Relaxed structures from a DFT study of interstitial H in amorphous Ga-Zn oxide (Ga:Zn = 1:2)

They can include metastable forms and reference structures, such as a clean host or a free molecule. Learned potentials proposed many of the starting structures, and made any amorphous part.

A periodic cell (Ga24HO84Zn48, charge +1), relaxed in r2SCAN:
157
Lattice="12.5407 0 0 0 12.5407 0 0 0 12.5407" pbc="T T T"
O 11.861 0.664 0.107
Zn 11.245 7.253 0.063
Zn 2.16 11.07 0.059
O 7.007 11.524 0.066
Ga 7.239 7.74 0.208
O 6.826 3.139 0.442
O 0.386 10.336 0.383
Zn 1.03 3.911 0.527
O 8.902 1.31 0.634
Ga 5.602 10.484 0.59
O 9.646 6.464 0.933
Ga 10.173 4.699 0.968
O 1.933 5.619 1.018
Ga 11.711 11.577 1.027
O 4.533 1.473 1.05
O 10.018 10.938 1.054
Zn 2.668 1.056 1.214
Zn 7.038 4.873 1.274
Ga 3.239 6.939 1.327
Zn 8.414 11.982 1.29
O 11.912 4.491 1.543
O 12.275 7.406 1.67
Zn 0.777 8.976 1.693
Zn 12.111 1.72 1.767
O 1.421 2.455 1.885
O 7.355 7.931 2.057
O 2.614 8.442 2.108
O 2.455 11.895 2.177
Ga 8.919 2.122 2.283
O 8.957 4.013 2.292
O 5.318 10.054 2.344
O 4.754 6.706 2.356
Ga 0.285 5.874 2.498
Zn 5.433 2.127 2.609
Zn 9.183 7.353 2.669
O 12.257 12.313 2.663
O 4.127 3.628 2.77
Ga 5.728 8.312 2.9
O 10.573 1.734 2.985
O 7.308 1.766 3.112
O 6.603 4.864 3.146
Zn 4.105 11.337 3.117
Ga 2.34 3.372 3.232
O 8.003 11.467 3.194
O 10.092 8.873 3.363
Ga 4.834 5.181 3.462
O 0.628 9.747 3.496
O 1.532 4.967 3.564
Ga 1.249 11.497 3.583
O 5.106 0.354 3.84
Ga 6.959 0.175 4.017
Ga 8.175 4.593 4.01
Zn 2.44 8.93 3.983
Ga 9.09 10.202 4.086
Ga 11.208 0.42 4.193
Zn 11.79 8.568 4.191
O 12.234 6.635 4.264
O 8.982 6.202 4.367
O 2.89 10.778 4.556
O 5.305 8.421 4.67
O 2.517 2.454 4.827
O 10.295 11.415 4.882
O 4.085 5.468 5.067
O 0.402 12.385 5.074
Zn 1.373 5.981 5.21
Zn 4.143 1.236 5.28
Zn 10.76 5.924 5.281
O 8.15 9.342 5.398
O 8.191 3.482 5.47
O 2.179 7.777 5.54
Zn 4.187 7.28 5.705
O 7.358 0.599 5.767
O 10.665 1.311 5.756
Zn 1.315 1.321 5.911
O 5.141 2.792 5.859
Zn 3.481 3.873 5.984
O 11.462 4.313 6.055
Zn 8.379 7.51 6.074
O 12.138 9.163 6.125
Zn 6.332 9.425 6.057
Zn 9.311 0.071 6.218
Ga 6.868 2.391 6.216
Zn 10.032 3.018 6.214
Zn 11.884 11.072 6.204
Zn 3.423 11.084 6.388
O 3.022 0.482 6.694
O 1.825 4.843 6.808
O 9.967 6.726 6.926
Ga 1.281 8.677 6.923
O 5.396 10.931 6.87
Ga 0.198 3.969 7.328
O 6.89 7.944 7.33
O 0.606 2.208 7.438
Zn 11.136 8.139 7.494
O 4.058 7.113 7.588
O 2.198 10.104 7.551
Zn 6.833 12.119 7.7
O 8.722 12.013 7.872
O 11.509 11.608 7.997
O 6.808 1.882 8.055
O 9.473 3.335 8.076
H 8.886 9.088 8.098
Zn 2.819 5.9 8.173
O 0.38 7.619 8.156
Zn 9.995 5.219 8.276
Zn 12.136 0.854 8.424
Ga 2.863 0.921 8.501
Ga 5.604 7.419 8.529
O 9.725 9.216 8.58
Zn 4.93 10.588 8.763
O 11.898 4.654 8.894
Ga 9.962 11.16 8.877
O 3.561 2.56 8.968
Ga 8.281 2.463 9.076
O 1.306 0.267 9.289
Zn 1.946 10.931 9.31
O 3.767 11.998 9.293
Zn 5.461 2.57 9.417
Zn 0.302 6.232 9.489
O 5.117 8.882 9.624
O 6.67 11.227 9.588
O 5.844 6.027 9.661
O 2.173 5.415 9.839
O 9.255 6.096 9.802
O 11.469 1.613 10.081
Zn 9.644 7.843 10.224
O 7.303 3.538 10.274
Zn 2.626 3.571 10.379
Zn 7.569 5.472 10.35
Zn 11.543 3.481 10.487
O 8.544 1.33 10.552
Zn 6.777 9.586 10.595
O 9.886 11.416 10.653
O 2.015 9.676 10.774
Zn 7.096 0.005 10.925
O 5.518 1.295 10.946
Zn 0.682 1.151 11.103
Zn 0.321 8.956 11.144
Zn 4.038 0.018 11.155
Zn 3.869 8.937 11.212
Zn 10.318 0.646 11.336
O 0.903 3.219 11.312
Zn 4.948 5.755 11.35
O 0.205 6.901 11.294
O 10.971 8.734 11.316
O 4.242 3.933 11.52
O 8.274 8.651 11.456
Zn 1.942 6.208 11.625
Ga 8.283 2.692 11.879
O 2.277 0.423 11.956
O 9.906 3.713 11.955
O 3.642 7.113 12.032
Zn 9.664 10.026 11.965
O 4.077 10.838 12.165
Ga 5.192 2.569 12.293
O 6.819 6.001 12.292
O 5.81 8.842 12.293

A periodic cell (Ga24HO84Zn48, charge +1), relaxed in HSE06:
157
Lattice="12.5407 0 0 0 12.5407 0 0 0 12.5407" pbc="T T T"
Zn 2.149 11.074 0.026
O 11.863 0.646 0.106
Zn 11.251 7.252 0.08
O 6.997 11.529 0.076
Ga 7.226 7.756 0.205
O 6.83 3.143 0.443
O 0.385 10.329 0.392
Zn 1.034 3.912 0.545
O 8.893 1.31 0.648
Ga 5.593 10.489 0.59
O 4.532 1.496 1.044
Ga 10.175 4.692 0.989
O 1.951 5.614 1.003
O 9.659 6.452 0.955
O 10.013 10.941 1.039
Ga 11.707 11.565 1.028
Zn 2.674 1.054 1.212
Zn 7.04 4.877 1.266
Ga 3.239 6.936 1.323
Zn 8.408 11.975 1.3
O 11.915 4.5 1.553
O 12.3 7.404 1.672
Zn 0.796 8.976 1.704
Zn 12.121 1.69 1.773
O 1.424 2.454 1.894
O 7.339 7.939 2.051
O 2.626 8.434 2.114
O 2.451 11.908 2.188
Ga 8.925 2.119 2.291
O 8.966 4.003 2.312
O 5.306 10.058 2.338
O 4.751 6.705 2.352
Ga 0.274 5.874 2.51
Zn 5.438 2.123 2.603
Zn 9.162 7.355 2.678
O 12.246 12.297 2.661
O 4.128 3.628 2.785
Ga 5.714 8.318 2.893
O 10.577 1.721 2.982
O 7.315 1.765 3.117
O 6.604 4.87 3.138
Zn 4.101 11.349 3.122
Ga 2.342 3.378 3.231
O 8 11.47 3.214
O 10.081 8.872 3.369
Ga 4.838 5.185 3.453
O 0.634 9.748 3.5
O 1.54 4.976 3.553
Ga 1.246 11.497 3.579
O 5.111 0.363 3.847
Ga 6.959 0.185 4.026
Ga 8.164 4.586 4.011
Zn 2.447 8.938 3.985
Ga 9.085 10.198 4.097
Ga 11.201 0.414 4.195
Zn 11.79 8.569 4.181
O 12.222 6.627 4.263
O 8.968 6.191 4.371
O 2.886 10.785 4.556
O 5.29 8.421 4.658
O 2.52 2.463 4.824
O 10.297 11.408 4.878
O 4.107 5.464 5.062
O 0.398 12.395 5.059
Zn 1.368 5.985 5.203
Zn 4.145 1.25 5.286
Zn 10.747 5.912 5.278
O 8.151 9.333 5.402
O 8.178 3.484 5.472
O 2.183 7.775 5.535
O 10.638 1.304 5.745
Zn 4.192 7.268 5.709
O 7.351 0.606 5.774
Zn 1.319 1.327 5.903
O 5.143 2.787 5.895
Zn 3.486 3.878 5.97
Zn 6.329 9.409 6.049
O 11.453 4.308 6.057
Zn 8.368 7.495 6.08
O 12.15 9.164 6.121
Zn 9.301 0.055 6.212
Ga 6.871 2.393 6.231
Zn 10.026 3.012 6.219
Zn 11.888 11.073 6.194
Zn 3.421 11.087 6.387
O 3.019 0.485 6.693
O 1.815 4.843 6.8
O 9.971 6.728 6.922
Ga 1.287 8.674 6.913
O 5.397 10.92 6.871
Ga 0.192 3.97 7.323
O 6.868 7.919 7.313
O 0.593 2.212 7.421
Zn 11.155 8.128 7.477
O 2.199 10.097 7.545
O 4.051 7.108 7.592
Zn 6.839 12.099 7.704
O 8.719 11.931 7.839
O 11.512 11.619 7.984
O 6.824 1.892 8.067
O 9.463 3.34 8.079
O 0.4 7.6 8.135
H 8.929 9.097 8.076
Zn 2.793 5.907 8.16
Zn 9.996 5.222 8.28
Zn 12.142 0.861 8.431
Ga 2.858 0.917 8.498
Ga 5.595 7.414 8.526
O 9.755 9.206 8.574
Zn 4.93 10.588 8.76
O 11.905 4.656 8.891
Ga 9.979 11.149 8.864
O 3.554 2.547 8.975
Ga 8.28 2.483 9.096
O 1.308 0.273 9.29
Zn 1.943 10.934 9.295
O 3.76 11.998 9.286
Zn 5.454 2.547 9.403
Zn 0.308 6.234 9.495
O 5.116 8.88 9.619
O 6.656 11.242 9.596
O 5.851 6.033 9.66
O 2.178 5.421 9.84
O 9.256 6.103 9.8
O 11.474 1.62 10.084
Zn 9.625 7.853 10.227
O 7.318 3.542 10.298
Zn 2.637 3.581 10.382
Zn 7.571 5.476 10.355
Zn 11.568 3.482 10.489
O 8.547 1.337 10.559
Zn 6.762 9.594 10.594
O 9.902 11.412 10.632
O 2.002 9.696 10.775
Zn 7.092 0.014 10.937
O 5.514 1.302 10.948
Zn 4.035 0.018 11.148
Zn 0.683 1.158 11.109
Zn 3.863 8.945 11.207
Zn 0.314 8.957 11.16
Zn 10.325 0.64 11.324
O 0.912 3.224 11.324
Zn 4.951 5.764 11.345
O 0.214 6.916 11.292
O 10.961 8.72 11.33
O 4.251 3.94 11.521
O 8.259 8.661 11.453
Zn 1.947 6.216 11.622
Ga 8.294 2.691 11.893
Zn 9.666 10.03 11.949
O 2.279 0.425 11.956
O 9.909 3.711 11.98
O 3.644 7.124 12.033
O 4.077 10.842 12.161
Ga 5.201 2.58 12.287
O 6.82 6.019 12.296
O 5.806 8.856 12.291

A periodic cell (Ga24HO84Zn48, charge -1), relaxed in r2SCAN:
157
Lattice="12.5407 0 0 0 12.5407 0 0 0 12.5407" pbc="T T T"
Zn 11.194 7.184 0.031
O 6.97 11.56 0.03
O 11.843 0.614 0.072
Zn 2.184 11.063 0.147
Ga 7.278 7.697 0.234
O 6.824 3.039 0.45
O 0.418 10.305 0.408
O 8.949 1.299 0.599
Zn 0.983 3.919 0.573
Ga 5.621 10.473 0.58
O 9.61 6.425 0.91
O 10.036 10.86 0.941
O 4.527 1.449 0.974
Ga 10.168 4.666 1.018
O 1.939 5.588 1.009
Ga 11.699 11.533 0.993
Zn 8.461 11.961 1.14
Zn 2.663 1.071 1.199
Zn 7.059 4.767 1.268
Ga 3.219 6.906 1.325
O 11.895 4.481 1.63
Zn 12.075 1.676 1.739
O 12.18 7.365 1.692
Zn 0.7 8.912 1.712
O 1.398 2.429 1.895
O 7.38 7.933 2.069
O 2.567 8.418 2.079
O 8.893 3.892 2.193
O 2.453 11.892 2.178
Ga 8.86 1.983 2.311
O 4.734 6.668 2.337
O 5.322 10.028 2.339
Zn 5.46 2.011 2.557
Ga 0.184 5.877 2.604
O 12.218 12.269 2.639
Zn 9.219 7.374 2.684
O 4.134 3.574 2.752
Ga 5.725 8.263 2.846
O 10.568 1.728 2.977
O 8.405 11.852 3.05
O 6.636 4.91 3.145
Zn 4.111 11.308 3.139
O 7.267 1.751 3.193
Ga 2.337 3.374 3.22
Ga 4.857 5.128 3.437
O 9.931 8.982 3.456
O 0.56 9.713 3.503
O 1.501 4.959 3.574
Ga 1.213 11.464 3.556
O 5.138 0.288 3.857
Ga 8.242 4.562 3.93
Zn 2.378 8.882 3.951
Ga 7.031 0.015 4.107
O 9.303 6 4.075
Ga 11.153 0.396 4.181
Zn 11.649 8.615 4.249
Ga 8.98 10.385 4.159
O 12.232 6.691 4.33
O 2.844 10.721 4.525
O 5.35 8.268 4.621
O 2.499 2.43 4.801
O 4.071 5.407 5.027
O 7.314 10.74 5.009
O 10.327 11.42 4.978
O 0.386 12.363 5.043
Zn 1.331 5.948 5.243
Zn 4.147 1.212 5.252
Zn 10.72 5.953 5.372
O 8.194 3.576 5.472
O 2.233 7.732 5.504
O 10.688 1.386 5.726
Zn 4.212 7.191 5.696
H 8.928 9.001 5.739
O 7.38 0.757 5.813
Zn 1.281 1.313 5.857
O 5.083 2.774 5.887
Zn 6.297 9.326 5.922
Zn 3.451 3.848 5.994
O 11.525 4.313 6.054
Ga 6.853 2.499 6.201
Zn 10.017 3.092 6.186
O 12.198 9.114 6.167
Zn 11.919 11.019 6.202
Zn 9.483 0.156 6.431
Zn 3.35 11.06 6.363
O 2.976 0.457 6.657
O 1.828 4.795 6.809
Ga 1.354 8.625 6.886
O 5.232 10.792 6.855
Zn 8.67 8.104 7.035
Zn 6.923 11.699 6.983
O 10.062 6.664 7.085
Ga 0.208 3.909 7.352
O 6.79 8.125 7.411
O 0.634 2.141 7.454
O 2.137 10.102 7.545
O 4.052 7.066 7.582
Zn 11.303 8.079 7.602
O 8.596 11.838 7.801
O 11.319 11.683 7.886
O 6.782 2.303 8.069
O 9.546 3.306 8.089
O 0.601 7.415 8.08
Zn 2.668 5.994 8.155
Zn 12.064 0.826 8.423
Zn 10.042 5.168 8.376
Ga 2.696 0.857 8.46
O 9.859 9.077 8.54
Ga 5.525 7.494 8.584
Zn 5.023 10.69 8.787
Ga 9.854 10.943 8.783
O 3.384 2.49 8.949
O 11.955 4.574 8.941
Ga 8.261 2.607 9.129
Zn 5.257 2.292 9.17
O 1.202 0.14 9.289
Zn 1.977 10.855 9.339
O 3.718 12.012 9.285
Zn 0.283 6.168 9.552
O 6.711 11.093 9.644
O 5.948 6.152 9.724
O 4.993 8.925 9.656
O 2.195 5.399 9.857
O 9.403 6.081 9.93
O 11.487 1.608 10.084
Zn 9.685 7.905 10.11
Zn 2.612 3.561 10.409
Zn 7.66 5.586 10.445
O 8.531 1.328 10.505
O 7.572 3.674 10.463
O 9.836 11.363 10.549
Zn 11.534 3.463 10.581
Zn 6.748 9.49 10.616
O 5.502 1.285 10.839
O 2.006 9.619 10.792
Zn 7.132 12.512 10.806
Zn 0.665 1.112 11.106
Zn 10.304 0.574 11.23
Zn 0.32 8.946 11.208
Zn 3.841 8.919 11.248
Zn 4.03 12.536 11.155
Zn 4.981 5.736 11.346
O 0.213 6.868 11.324
O 10.996 8.703 11.346
O 0.906 3.192 11.366
O 8.277 8.566 11.436
O 4.25 3.927 11.5
Zn 1.961 6.172 11.632
Ga 8.367 2.679 11.905
Zn 9.638 9.982 11.866
O 2.264 0.395 11.954
O 10.049 3.655 12.008
O 3.653 7.092 12.039
Ga 5.223 2.547 12.211
O 4.072 10.82 12.185
O 6.803 5.969 12.348
O 5.832 8.804 12.338

A periodic cell (Ga24HO84Zn48, charge -1), relaxed in HSE06:
157
Lattice="12.5407 0 0 0 12.5407 0 0 0 12.5407" pbc="T T T"
Zn 11.214 7.179 0.046
O 6.963 11.567 0.05
O 11.851 0.592 0.073
Zn 2.177 11.065 0.124
Ga 7.271 7.709 0.232
O 6.833 3.046 0.443
O 0.42 10.29 0.423
O 8.947 1.301 0.604
Zn 0.988 3.925 0.592
Ga 5.618 10.477 0.583
O 9.633 6.417 0.933
O 10.038 10.863 0.935
O 4.524 1.477 0.973
Ga 10.165 4.658 1.03
O 2.024 5.537 0.953
Ga 11.702 11.518 0.997
Zn 8.464 11.961 1.149
Zn 2.666 1.068 1.197
Zn 7.062 4.771 1.263
Ga 3.226 6.894 1.312
O 11.889 4.482 1.643
Zn 12.083 1.649 1.741
O 12.227 7.341 1.688
Zn 0.725 8.901 1.726
O 1.397 2.427 1.902
O 7.364 7.935 2.064
O 2.579 8.39 2.092
O 8.897 3.889 2.208
O 2.449 11.896 2.183
Ga 8.864 1.985 2.31
O 4.739 6.665 2.327
O 5.308 10.026 2.333
Zn 5.458 2.012 2.559
O 12.213 12.254 2.64
Ga 0.122 5.867 2.653
Zn 9.191 7.372 2.699
O 4.126 3.575 2.767
Ga 5.71 8.264 2.838
O 10.569 1.712 2.968
O 6.627 4.9 3.138
Zn 4.108 11.318 3.142
O 8.391 11.845 3.057
O 7.271 1.748 3.183
Ga 2.329 3.385 3.216
Ga 4.852 5.131 3.426
O 9.916 8.979 3.467
O 0.566 9.71 3.507
O 1.49 4.973 3.555
Ga 1.212 11.461 3.553
O 5.139 0.296 3.86
Ga 8.223 4.556 3.934
Zn 2.386 8.886 3.955
Ga 7.032 0.028 4.108
O 9.272 5.996 4.085
Ga 11.149 0.392 4.178
Ga 8.975 10.389 4.162
O 12.201 6.687 4.348
Zn 11.643 8.629 4.252
O 2.843 10.725 4.524
O 5.334 8.268 4.61
O 2.492 2.443 4.795
O 4.063 5.408 5.01
O 7.317 10.745 5.018
O 10.332 11.414 4.968
O 0.388 12.37 5.032
Zn 1.331 5.954 5.234
Zn 4.147 1.228 5.255
Zn 10.687 5.944 5.383
O 8.178 3.574 5.473
O 2.226 7.732 5.509
O 10.667 1.379 5.71
Zn 4.211 7.181 5.696
H 8.935 9.014 5.749
O 7.362 0.768 5.812
Zn 1.283 1.319 5.855
O 5.08 2.781 5.901
Zn 6.287 9.323 5.908
Zn 3.446 3.853 5.976
O 11.504 4.31 6.059
Ga 6.845 2.505 6.216
Zn 10.005 3.08 6.19
O 12.198 9.124 6.168
Zn 11.928 11.028 6.199
Zn 9.503 0.124 6.437
Zn 3.349 11.06 6.365
O 2.976 0.46 6.655
O 1.811 4.798 6.8
Ga 1.345 8.625 6.885
O 5.234 10.787 6.855
Zn 8.662 8.098 7.043
Zn 6.927 11.704 6.954
O 10.058 6.669 7.092
Ga 0.193 3.913 7.347
O 0.613 2.15 7.437
O 6.78 8.112 7.392
O 2.129 10.1 7.535
O 4.059 7.05 7.58
Zn 11.296 8.088 7.594
O 8.59 11.823 7.799
O 11.301 11.702 7.869
O 6.778 2.321 8.079
O 9.536 3.305 8.092
Zn 2.669 5.981 8.14
O 0.593 7.433 8.088
Zn 12.075 0.83 8.43
Zn 10.041 5.167 8.382
Ga 2.711 0.849 8.458
O 9.864 9.08 8.547
Ga 5.528 7.489 8.575
Zn 5.043 10.691 8.785
Ga 9.852 10.942 8.778
O 11.957 4.578 8.94
O 3.383 2.479 8.952
Ga 8.259 2.606 9.134
Zn 5.259 2.324 9.197
O 1.214 0.148 9.282
Zn 1.981 10.857 9.325
O 3.722 12.005 9.279
Zn 0.298 6.167 9.55
O 5.002 8.919 9.647
O 5.956 6.154 9.714
O 6.709 11.099 9.664
O 2.201 5.395 9.844
O 9.396 6.091 9.922
O 11.493 1.607 10.091
Zn 9.677 7.911 10.121
Zn 2.616 3.562 10.409
Zn 7.661 5.58 10.445
O 8.533 1.331 10.509
O 7.584 3.67 10.469
O 9.856 11.356 10.54
Zn 11.552 3.458 10.585
Zn 6.744 9.491 10.621
O 5.501 1.286 10.847
O 2 9.644 10.796
Zn 7.126 12.517 10.825
Zn 0.668 1.115 11.112
Zn 4.03 12.532 11.148
Zn 10.31 0.568 11.224
Zn 0.325 8.935 11.216
Zn 3.842 8.933 11.235
Zn 4.988 5.747 11.337
O 0.237 6.876 11.32
O 0.913 3.194 11.377
O 8.274 8.573 11.444
O 10.998 8.686 11.357
O 4.284 3.921 11.46
Zn 1.986 6.172 11.617
Ga 8.377 2.679 11.907
Zn 9.655 9.98 11.86
O 2.269 0.394 11.953
O 10.05 3.657 12.019
O 3.667 7.112 12.031
Ga 5.235 2.551 12.21
O 4.076 10.822 12.185
O 6.811 5.982 12.349
O 5.836 8.818 12.339

A periodic cell (Ga24HO84Zn48, charge -1), relaxed in r2SCAN:
157
Lattice="12.5407 0 0 0 12.5407 0 0 0 12.5407" pbc="T T T"
Zn 11.219 7.294 0.025
O 11.805 0.648 0.062
Zn 2.163 11.062 0.111
O 7.018 11.525 0.063
Ga 7.304 7.699 0.22
O 0.366 10.344 0.39
O 6.721 3.074 0.524
Zn 1.012 3.922 0.483
Ga 5.628 10.469 0.589
O 8.901 1.31 0.717
Ga 10.19 4.739 0.806
O 9.626 6.516 0.816
O 4.519 1.422 0.983
O 1.92 5.629 0.987
O 9.978 10.922 1.049
Ga 11.664 11.581 1.007
Zn 2.656 1.066 1.18
Ga 3.218 6.931 1.323
Zn 8.399 12.024 1.334
Zn 7.169 4.811 1.449
O 11.903 4.514 1.466
Zn 12.062 1.736 1.711
O 12.212 7.404 1.677
Zn 0.721 8.959 1.691
O 1.398 2.44 1.833
O 8.911 3.987 1.863
O 2.585 8.467 2.043
O 7.38 7.949 2.068
O 2.434 11.883 2.147
Ga 8.925 2.234 2.344
O 5.292 10.025 2.333
Zn 5.564 2.19 2.421
O 4.719 6.697 2.363
Ga 0.215 5.859 2.498
O 12.219 12.322 2.635
O 4.13 3.59 2.707
Zn 9.186 7.245 2.695
Ga 5.727 8.272 2.856
O 10.597 1.803 3.004
O 7.328 1.747 3.138
Zn 4.098 11.346 3.093
Ga 2.345 3.35 3.176
O 7.963 11.445 3.243
O 6.611 4.846 3.308
Ga 4.833 5.133 3.441
O 1.462 4.899 3.508
O 10.009 8.828 3.493
O 0.588 9.739 3.492
Ga 1.208 11.494 3.543
O 5.101 0.319 3.847
Zn 2.44 8.928 3.921
Ga 6.948 0.197 4.067
O 9.174 5.938 4.113
Ga 11.187 0.47 4.199
Zn 11.763 8.529 4.208
Ga 9.067 10.221 4.158
O 12.264 6.625 4.273
O 2.859 10.771 4.521
O 5.275 8.388 4.632
O 2.503 2.431 4.774
Ga 7.616 5.287 4.889
O 10.304 11.445 4.879
O 3.909 5.407 4.976
O 0.377 12.391 5.038
Zn 1.412 5.939 5.146
Zn 4.122 1.246 5.223
Zn 10.702 5.892 5.237
O 2.253 7.759 5.461
O 8.057 3.544 5.632
Zn 4.217 7.166 5.67
O 8.162 9.597 5.656
O 7.303 0.598 5.842
O 10.621 1.365 5.761
Zn 1.293 1.332 5.852
Zn 6.278 9.412 5.899
Zn 3.431 3.847 6.038
O 5.033 2.727 6.061
O 11.396 4.295 6.076
O 12.242 9.127 6.149
Zn 11.883 11.024 6.144
Zn 9.888 3.078 6.191
Zn 9.325 0.104 6.278
Ga 6.808 2.409 6.318
Zn 3.42 11.088 6.338
O 2.973 0.452 6.647
H 6.8 6.973 6.733
O 1.768 4.798 6.766
Zn 8.784 8.253 6.903
Ga 1.406 8.662 6.854
O 5.37 10.836 6.86
O 10.073 6.773 6.952
Ga 0.148 3.925 7.302
O 6.774 7.771 7.334
O 0.613 2.165 7.426
O 4.02 7.017 7.566
Zn 11.381 8.055 7.594
O 2.301 10.057 7.567
Zn 6.884 11.903 7.622
O 11.488 11.573 7.917
O 8.733 11.938 7.88
Zn 2.502 6.069 8.1
O 0.684 7.431 8.075
O 6.814 1.957 8.158
O 9.494 3.326 8.158
Zn 9.974 5.224 8.265
Zn 12.066 0.811 8.361
Ga 2.71 0.88 8.441
O 9.864 9.1 8.454
Ga 5.422 7.344 8.665
Zn 4.859 10.588 8.761
Ga 9.978 10.962 8.795
O 3.4 2.509 8.932
O 11.898 4.629 8.882
Zn 5.257 2.267 9.206
Ga 8.257 2.558 9.202
O 1.218 0.171 9.264
Zn 1.938 10.888 9.314
O 3.727 12.028 9.266
Zn 0.235 6.166 9.574
O 5.056 8.882 9.631
O 6.614 11.186 9.579
O 2.16 5.437 9.839
O 5.911 6.055 9.792
O 9.297 6.153 9.799
O 11.473 1.571 10.023
Zn 9.663 7.95 10.088
Zn 2.587 3.598 10.353
Zn 11.471 3.442 10.455
O 7.447 3.608 10.495
Zn 7.667 5.516 10.495
O 8.514 1.314 10.611
Zn 6.767 9.562 10.599
O 9.868 11.353 10.566
O 2.023 9.667 10.791
O 5.476 1.271 10.879
Zn 7.094 12.528 10.893
Zn 0.647 1.133 11.075
Zn 10.294 0.591 11.222
Zn 0.308 9.017 11.176
Zn 4 12.537 11.15
O 0.878 3.19 11.283
O 0.225 6.959 11.299
O 10.973 8.778 11.302
Zn 3.867 8.929 11.271
O 8.274 8.628 11.416
O 4.171 3.926 11.531
Zn 5.007 5.686 11.466
Zn 1.967 6.228 11.605
O 10.008 3.672 11.829
O 2.236 0.389 11.935
Zn 9.623 10.034 11.945
Ga 8.308 2.687 12.004
O 3.673 7.104 12.041
Ga 5.166 2.558 12.217
O 4.085 10.821 12.174
O 5.85 8.82 12.303
O 6.832 5.95 12.415

A periodic cell (Ga24HO84Zn48, charge -1), relaxed in HSE06:
157
Lattice="12.5407 0 0 0 12.5407 0 0 0 12.5407" pbc="T T T"
Zn 11.235 7.292 0.039
O 11.809 0.624 0.063
Zn 2.155 11.069 0.092
O 7.007 11.527 0.067
Ga 7.289 7.713 0.22
O 0.369 10.328 0.403
O 6.721 3.076 0.528
Zn 1.019 3.924 0.504
Ga 5.62 10.472 0.586
O 8.894 1.307 0.726
Ga 10.194 4.732 0.811
O 9.65 6.505 0.832
O 1.974 5.598 0.949
O 4.524 1.447 0.99
O 9.975 10.922 1.033
Ga 11.662 11.563 1.008
Zn 2.67 1.062 1.185
Ga 3.225 6.918 1.318
Zn 8.393 12.014 1.337
O 11.903 4.519 1.474
Zn 7.179 4.819 1.46
Zn 12.076 1.7 1.717
O 12.254 7.391 1.674
Zn 0.75 8.952 1.705
O 1.402 2.434 1.845
O 8.915 3.968 1.845
O 7.365 7.962 2.063
O 2.6 8.444 2.058
O 2.43 11.886 2.154
Ga 8.93 2.228 2.348
O 5.283 10.029 2.324
Zn 5.596 2.239 2.399
O 4.724 6.699 2.358
Ga 0.17 5.851 2.533
O 12.209 12.3 2.636
O 4.126 3.601 2.715
Zn 9.164 7.243 2.712
Ga 5.713 8.278 2.853
O 10.6 1.785 2.997
O 7.335 1.741 3.137
Zn 4.096 11.353 3.102
Ga 2.346 3.361 3.174
O 6.607 4.836 3.308
O 7.963 11.455 3.262
Ga 4.841 5.139 3.438
O 1.452 4.906 3.491
O 10.005 8.836 3.49
O 0.598 9.733 3.499
Ga 1.205 11.489 3.541
O 5.103 0.304 3.876
Zn 2.457 8.93 3.931
Ga 6.943 0.208 4.077
O 9.147 5.93 4.112
Ga 11.179 0.464 4.201
Zn 11.761 8.531 4.202
Ga 9.063 10.221 4.164
O 12.242 6.617 4.281
O 2.852 10.777 4.521
O 5.235 8.412 4.618
O 2.503 2.44 4.769
Ga 7.565 5.35 4.942
O 10.302 11.441 4.88
O 3.882 5.41 4.951
O 0.374 12.4 5.024
Zn 1.42 5.941 5.134
Zn 4.127 1.262 5.228
Zn 10.668 5.876 5.233
O 2.251 7.755 5.468
O 8.042 3.561 5.647
O 8.157 9.581 5.646
O 10.597 1.365 5.745
Zn 4.235 7.147 5.672
O 7.292 0.614 5.85
Zn 1.299 1.335 5.848
Zn 6.275 9.394 5.892
Zn 3.43 3.853 6.021
O 5.028 2.731 6.086
O 11.379 4.294 6.086
O 12.246 9.134 6.144
Zn 11.883 11.033 6.141
Zn 9.867 3.079 6.191
Zn 9.31 0.103 6.268
Ga 6.806 2.431 6.333
Zn 3.419 11.09 6.338
O 2.972 0.455 6.647
H 6.792 6.973 6.712
O 1.754 4.799 6.761
Ga 1.401 8.659 6.849
Zn 8.765 8.23 6.904
O 5.372 10.825 6.859
O 10.075 6.772 6.951
Ga 0.136 3.927 7.298
O 6.762 7.765 7.325
O 0.595 2.17 7.408
O 4.027 7.001 7.567
Zn 11.376 8.059 7.573
O 2.294 10.053 7.557
Zn 6.885 11.896 7.616
O 11.489 11.578 7.914
O 8.733 11.907 7.86
Zn 2.497 6.067 8.087
O 0.679 7.442 8.075
O 6.813 1.987 8.171
O 9.493 3.322 8.172
Zn 9.976 5.221 8.268
Zn 12.078 0.813 8.37
Ga 2.721 0.872 8.44
O 9.867 9.095 8.449
Ga 5.428 7.337 8.658
Zn 4.871 10.583 8.757
Ga 9.982 10.954 8.78
O 3.398 2.495 8.941
O 11.907 4.63 8.885
Zn 5.258 2.29 9.221
Ga 8.257 2.567 9.216
O 1.23 0.177 9.264
Zn 1.94 10.889 9.299
O 3.728 12.017 9.258
Zn 0.253 6.165 9.572
O 5.059 8.873 9.622
O 6.613 11.193 9.579
O 2.169 5.44 9.831
O 5.922 6.062 9.79
O 9.296 6.16 9.793
O 11.482 1.568 10.031
Zn 9.652 7.956 10.09
Zn 2.592 3.603 10.355
Zn 11.486 3.437 10.46
O 7.464 3.61 10.517
Zn 7.672 5.517 10.498
O 9.877 11.344 10.547
O 8.516 1.318 10.619
Zn 6.757 9.565 10.599
O 2.014 9.684 10.789
O 5.471 1.272 10.883
Zn 7.089 12.535 10.897
Zn 0.651 1.139 11.083
Zn 3.996 12.533 11.14
Zn 10.299 0.579 11.209
Zn 0.309 9.006 11.185
O 0.887 3.194 11.296
O 0.24 6.964 11.295
O 10.971 8.762 11.309
Zn 3.864 8.936 11.26
O 8.264 8.631 11.418
O 4.199 3.923 11.504
Zn 5.017 5.695 11.462
Zn 1.984 6.231 11.598
O 10.019 3.67 11.836
O 2.243 0.393 11.938
Zn 9.63 10.031 11.93
Ga 8.322 2.686 12.018
O 3.683 7.118 12.04
Ga 5.174 2.56 12.215
O 4.084 10.822 12.169
O 5.849 8.834 12.298
O 6.841 5.964 12.422
